Relaxed structures: I4/mmm In(101) on Fm-3m Rh2P(100)

5 cells of In(101) on 3 of Rh2P(100), with [10-1] along [001]; the film is strained by −0.2% and −4.6% in the plane and +4.1% along its normal. The learned potential PET-MAD placed the film on the substrate, for up to three pairs of terminations. DFT then relaxed up to 6 Å on each side of the interface, with the rest of the substrate held and the rest of the film rigid, and the same atoms of each slab alone.

The interface (In25P15Rh30), relaxed in r2SCAN+rVV10:
70
Lattice="3.8877 3.8877 0 -7.7754 3.8877 0 0 0 40.32" pbc="T T F"
P -1.943 1.945 7.446
P 1.945 1.945 7.446
P -1.943 5.833 7.446
Rh -3.886 1.944 8.654
Rh 0.001 1.944 8.654
Rh -5.83 3.889 8.654
Rh -1.942 3.889 8.654
Rh 1.946 3.889 8.654
Rh -3.886 5.831 8.654
P 0.001 0 10.039
P -3.887 3.888 10.039
P 0.001 3.888 10.039
Rh 0 1.943 11.402
Rh -5.832 3.887 11.402
Rh -1.944 3.887 11.402
Rh 1.943 3.887 11.402
Rh -3.888 5.83 11.402
Rh 0 5.83 11.402
P -1.944 1.944 12.764
P 1.944 1.944 12.764
P -1.944 5.832 12.764
Rh -3.888 1.944 14.139
Rh 0 1.944 14.139
Rh -5.832 3.888 14.139
Rh -1.944 3.888 14.139
Rh 1.944 3.888 14.139
Rh -3.888 5.832 14.139
P -0.004 0.004 15.52
P -3.884 3.881 15.521
P 0 3.887 15.523
Rh -0.003 1.946 16.892
Rh -5.833 3.885 16.852
Rh -1.944 3.883 16.889
Rh 1.943 3.888 16.889
Rh -3.888 5.83 16.855
Rh 0.002 5.825 16.893
P -1.943 1.942 18.287
P 1.934 1.952 18.265
P -1.934 5.818 18.268
Rh -5.83 3.885 19.538
Rh -3.888 5.828 19.541
Rh 0.004 1.922 19.633
Rh -3.887 1.963 19.634
Rh -1.959 3.885 19.63
Rh 1.965 3.888 19.629
In -4.098 4.092 21.539
In -3.67 7.557 21.54
In -1.94 1.937 21.674
In 1.152 2.735 21.899
In -1.136 5.018 21.901
In -4.201 4.294 24.518
In -3.422 7.41 24.517
In -1.859 1.968 24.607
In 1.263 2.739 24.762
In -1.111 5.099 24.765
In -0.218 1.445 27.36
In -5.661 3 27.36
In -2.551 3.778 27.36
In 0.559 4.555 27.36
In -4.883 6.11 27.36
In -3.828 2.493 30.127
In -0.717 3.27 30.127
In 2.393 4.048 30.127
In -6.16 4.825 30.127
In -3.05 5.603 30.127
In -2.002 1.989 32.904
In 1.108 2.767 32.904
In -4.335 4.322 32.904
In -1.224 5.099 32.904
In -3.557 7.432 32.904

The strained slab of I4/mmm In(101) alone (In25), relaxed in r2SCAN+rVV10:
25
Lattice="3.8877 3.8877 0 -7.7754 3.8877 0 0 0 25.6" pbc="T T F"
In -3.764 2.659 7.284
In -0.654 3.436 7.285
In 2.456 4.213 7.291
In -6.096 4.991 7.297
In -2.987 5.771 7.291
In -1.98 2.078 10.018
In 1.128 2.856 10.023
In -4.312 4.407 10.022
In -1.202 5.187 10.019
In -3.536 7.519 10.024
In -0.161 1.58 12.793
In -5.604 3.135 12.793
In -2.494 3.912 12.793
In 0.616 4.69 12.793
In -4.827 6.245 12.793
In -3.771 2.627 15.56
In -0.661 3.405 15.56
In 2.449 4.182 15.56
In -6.104 4.96 15.56
In -2.993 5.737 15.56
In -1.945 2.124 18.337
In 1.165 2.902 18.337
In -4.278 4.457 18.337
In -1.168 5.234 18.337
In -3.5 7.567 18.337
